Relaxed point defects in AlN (P63mc)

Each is one defect in a periodic cell, named by the atoms that it adds and removes. Nearby atoms may have rearranged, and its site needn't be the most stable one. Unless it was free, the lattice is the bulk crystal's, which may come from another functional.

One interstitial He atom (Al36HeN36), relaxed in r2SCAN with the lattice free:
73
Lattice="4.6674 8.0842 0 4.6674 -8.0842 0 0 0 -9.9687" pbc="T T T"
Al 3.111 -3.597 -9.964
Al 1.555 -0.904 -9.964
Al 4.667 -0.903 -9.961
Al 7.779 -0.903 -9.961
Al 6.223 1.792 -9.961
Al 4.668 4.487 -9.964
He 1.555 2.69 -9.188
N 4.649 -6.303 -8.051
N 3.108 -3.596 -8.06
N 6.223 -3.576 -8.051
N 1.555 -0.906 -8.06
N 4.668 -0.902 -8.059
N 7.777 -0.902 -8.059
N 3.129 1.781 -8.051
N 6.223 1.791 -8.059
N 4.67 4.488 -8.06
Al 4.657 -4.49 -7.459
Al 3.112 -1.801 -7.471
Al 6.223 -1.795 -7.461
Al 1.555 0.882 -7.459
Al 4.672 0.891 -7.461
Al 7.774 0.891 -7.461
Al 3.121 3.594 -7.459
Al 6.223 3.588 -7.471
Al 4.666 6.283 -7.471
N 4.666 -4.495 -5.562
N 3.112 -1.801 -5.569
N 6.223 -1.798 -5.561
N 1.555 0.892 -5.562
N 4.669 0.892 -5.561
N 7.776 0.892 -5.561
N 3.112 3.589 -5.562
N 6.223 3.588 -5.569
N 4.667 6.283 -5.569
Al 4.666 -6.293 -4.976
Al 3.109 -3.596 -4.977
Al 6.223 -3.596 -4.976
Al 1.555 -0.906 -4.977
Al 4.666 -0.903 -4.976
Al 7.78 -0.903 -4.976
Al 3.113 1.791 -4.976
Al 6.223 1.793 -4.976
Al 4.67 4.488 -4.977
N 4.666 -6.293 -3.074
N 3.109 -3.596 -3.078
N 6.223 -3.596 -3.074
N 1.555 -0.906 -3.078
N 4.665 -0.904 -3.077
N 7.78 -0.904 -3.077
N 3.112 1.791 -3.074
N 6.223 1.794 -3.077
N 4.67 4.488 -3.078
Al 4.664 -4.494 -2.487
Al 3.11 -1.802 -2.486
Al 6.223 -1.798 -2.493
Al 1.555 0.89 -2.487
Al 4.67 0.892 -2.493
Al 7.776 0.892 -2.493
Al 3.115 3.59 -2.487
Al 6.223 3.59 -2.486
Al 4.668 6.283 -2.486
N 4.657 -4.49 -0.592
N 3.112 -1.8 -0.583
N 6.223 -1.787 -0.592
N 1.555 0.883 -0.592
N 4.679 0.887 -0.592
N 7.766 0.887 -0.592
N 3.121 3.594 -0.592
N 6.223 3.587 -0.583
N 4.666 6.284 -0.583
Al 4.638 -6.309 -0.01
Al 6.223 -3.564 -0.01
Al 3.14 1.775 -0.01

One interstitial O atom (Al36N36O), relaxed in r2SCAN with the lattice free:
73
Lattice="-4.6608 -8.1043 0.0078 -9.3217 0 0 0 0.0097 -10.0405" pbc="T T T"
Al -7.77 -6.29 -10.026
Al -3.11 -3.579 -10.033
O -7.77 -0.282 -8.847
N -10.876 -6.274 -8.112
N -7.77 -6.298 -8.121
N -4.664 -6.274 -8.112
N -9.333 -3.599 -8.126
N -6.208 -3.599 -8.126
N -3.11 -3.58 -8.123
N -4.681 -0.896 -8.121
N -1.538 -0.896 -8.121
N -7.77 -1.039 -7.588
Al -12.431 -7.161 -7.478
Al -9.332 -7.19 -7.525
Al -6.209 -7.19 -7.525
Al -10.883 -4.494 -7.527
Al -7.77 -4.495 -7.527
Al -4.657 -4.494 -7.527
Al -3.11 -1.784 -7.532
Al -9.411 -1.869 -7.412
Al -6.129 -1.869 -7.412
N -9.321 -7.198 -5.618
N -6.22 -7.198 -5.618
N -12.431 -7.149 -5.552
N -10.879 -4.481 -5.622
N -7.77 -4.498 -5.615
N -4.662 -4.481 -5.622
N -3.11 -1.788 -5.622
N -9.358 -1.82 -5.522
N -6.183 -1.82 -5.522
Al -10.859 -6.271 -5.022
Al -7.77 -6.296 -5.012
Al -4.681 -6.271 -5.022
Al -9.327 -3.619 -4.988
Al -6.214 -3.619 -4.988
Al -3.11 -3.586 -5.013
Al -7.77 -0.878 -5.046
Al -4.642 -0.88 -4.997
Al -1.577 -0.88 -4.997
N -10.843 -6.267 -3.136
N -7.77 -6.294 -3.098
N -4.698 -6.267 -3.136
N -9.321 -3.614 -3.099
N -6.22 -3.614 -3.099
N -3.11 -3.585 -3.099
N -7.77 -0.881 -3.087
N -4.644 -0.877 -3.103
N -1.575 -0.877 -3.103
Al -12.431 -7.124 -2.626
Al -9.356 -1.812 -2.572
Al -6.185 -1.812 -2.572
Al -9.323 -7.187 -2.495
Al -6.217 -7.187 -2.495
Al -10.877 -4.493 -2.492
Al -7.77 -4.503 -2.489
Al -4.664 -4.493 -2.492
Al -3.11 -1.788 -2.486
N -12.431 -7.079 -0.776
N -9.341 -1.81 -0.668
N -6.2 -1.81 -0.668
N -9.332 -7.198 -0.584
N -6.209 -7.198 -0.584
N -10.874 -4.485 -0.587
N -7.77 -4.499 -0.582
N -4.667 -4.485 -0.587
N -3.11 -1.786 -0.579
Al -7.77 -0.831 -0.459
Al -10.897 -6.293 -0.002
Al -4.644 -6.293 -0.002
Al -9.321 -3.584 0.001
Al -6.22 -3.584 0.001
Al -4.683 -0.894 0.001
Al -1.536 -0.894 0.001
